Relaxed surfaces of TeGeO5 (C2/c)

Miller indices refer to the conventional cell with roughly a = 7.0 Å, b = 8.3 Å, c = 7.2 Å, beta = 116.0°. A slab's termination, or an adsorbate's site, needn't be the most stable one. Unless it was free, the lattice is the bulk crystal's, which may come from another functional.

A (100) slab (8 Ge, 40 O and 8 Te atoms), relaxed in r2SCAN:
56
Lattice="7.1285 0 0 0 8.5947 0 0 0 26.8248" pbc="T T F"
O 5.573 0.564 6.039
O 2.009 8.031 6.039
Te 5.379 0.098 7.725
Te 1.815 8.497 7.725
O 1.283 1.712 8.142
O 4.848 6.883 8.142
O 3.567 0.631 8.184
O 0.003 7.964 8.184
O 5.711 1.472 9.051
O 2.147 7.123 9.051
Ge 0.209 1.902 9.53
Ge 3.773 6.693 9.53
O 0.241 3.565 10.11
O 3.805 5.03 10.11
O 0.891 0.816 10.753
O 4.455 7.779 10.753
O 2.963 2.646 11.165
O 6.527 5.948 11.165
O 5.323 3.548 11.894
Te 3.548 4.31 11.882
Te 7.113 4.285 11.882
O 1.759 5.047 11.894
Ge 1.766 1.646 12.016
Ge 5.33 6.949 12.016
O 0.566 2.7 12.757
O 4.13 5.895 12.757
O 2.6 0.648 13.153
O 6.164 7.947 13.153
O 3.188 3.65 13.672
O 6.752 4.945 13.672
O 5.221 1.598 14.068
O 1.657 6.997 14.068
Ge 4.022 2.651 14.809
Ge 0.458 5.943 14.809
Te 5.803 0.013 14.943
O 0.465 0.75 14.931
O 4.029 7.845 14.931
Te 2.239 8.582 14.943
O 2.824 1.651 15.66
O 6.389 6.944 15.66
O 4.896 3.481 16.072
O 1.332 5.113 16.072
O 5.546 0.732 16.714
O 1.982 7.863 16.714
Ge 5.578 2.396 17.295
Ge 2.014 6.199 17.295
O 0.076 2.825 17.774
O 3.64 5.769 17.774
O 2.22 3.666 18.641
O 5.785 4.928 18.641
O 4.504 2.586 18.682
O 0.94 6.009 18.682
Te 0.408 4.2 19.1
Te 3.972 4.395 19.1
O 0.215 3.733 20.786
O 3.779 4.861 20.786

A (22-1) slab (16 Ge, 80 O and 16 Te atoms), relaxed in r2SCAN with the first 46 atoms held:
112
Lattice="10.8126 0 0 0.4447 13.0244 0 0 0 24.6796" pbc="T T F"
Ge 3.924 4.987 10.721
Ge 9.33 4.987 10.721
O 0.974 1.735 10.824
O 6.381 1.735 10.824
O 2.658 3.789 10.759
O 8.064 3.789 10.759
Te 1.99 0.117 11.037
Te 7.397 0.117 11.037
O 4.395 9.092 11.013
O 9.801 9.092 11.013
O 5.437 4.166 11.062
O 10.843 4.166 11.062
O 1.768 9.469 11.316
O 7.174 9.469 11.316
O 3.451 11.522 11.251
O 8.858 11.522 11.251
Ge 0.502 8.271 11.354
Ge 5.908 8.271 11.354
O 0.836 12.381 11.75
O 6.243 12.381 11.75
O 3.605 6.239 11.891
O 9.011 6.239 11.891
Te 3.319 9.943 12.34
Te 8.725 9.943 12.34
O 2.589 0.623 12.788
O 7.995 0.623 12.788
O 0.396 7.506 12.93
O 5.802 7.506 12.93
Ge 0.73 11.615 13.326
Ge 6.137 11.615 13.326
O 3.187 8.364 13.429
O 8.593 8.364 13.429
O 4.871 10.417 13.364
O 10.277 10.417 13.364
O 0.756 2.696 13.618
O 6.163 2.696 13.618
Te 4.203 6.745 13.642
Te 9.61 6.745 13.642
O 2.244 10.795 13.666
O 7.65 10.795 13.666
O 3.536 3.073 13.921
O 8.942 3.073 13.921
O 5.219 5.127 13.856
O 10.626 5.127 13.856
Ge 2.27 1.875 13.959
Ge 7.676 1.875 13.959
O 6.13 6.744 6.802
O 3.444 10.745 6.962
O 7.234 10.847 7.116
O 1.612 7.232 7.35
Te 5.285 9.929 7.285
O 8.94 0.123 7.617
O 3.806 0.414 7.628
O 9.975 9.55 7.88
Ge 8.317 11.779 8.075
Ge 3.576 11.933 8.263
O 7.583 2.448 8.397
O 2.188 2.505 8.398
Te 0.262 6.636 8.398
Te 5.66 6.583 8.51
O 10.377 2.653 8.641
O 1.128 4.887 8.594
O 5.017 8.444 8.551
O 9.761 10.594 8.612
Ge 9.048 1.516 8.717
O 4.97 2.87 8.7
O 6.625 4.904 8.656
Ge 3.699 1.701 8.796
O 5.039 11.036 8.835
O 4.022 5.862 9.149
O 9.365 5.784 9.168
O 2.152 12.421 9.231
O 7.315 12.526 9.326
Te 1.069 3.318 9.696
Te 6.532 3.322 9.731
O 6.402 7.004 10.223
O 0.892 7.073 10.166
O 3.599 0.936 10.384
O 9 0.893 10.362
O 8.001 5.926 14.296
O 2.6 5.969 14.318
O 11.153 12.813 14.513
O 5.643 12.883 14.457
Te 5.068 3.54 14.949
Te 10.531 3.544 14.983
O 4.73 7.36 15.353
O 9.893 7.465 15.449
O 7.578 1 15.531
O 2.235 1.078 15.512
O 7.006 8.85 15.845
Ge 7.901 5.161 15.883
O 4.975 1.958 16.023
O 6.629 3.992 15.979
O 1.223 4.209 16.038
Ge 2.551 5.346 15.963
O 10.472 1.975 16.086
O 2.283 9.292 16.068
O 7.028 11.443 16.128
Te 5.94 0.279 16.17
Te 0.526 0.226 16.282
O 4.017 4.414 16.283
O 9.412 4.357 16.281
Ge 8.468 7.954 16.416
Ge 3.728 8.107 16.604
O 2.07 10.336 16.799
O 7.794 6.448 17.051
O 2.659 6.739 17.063
O 10.433 12.654 17.33
Te 6.76 9.957 17.394
O 4.811 9.039 17.563
O 8.6 9.141 17.718
O 5.47 0.118 17.878
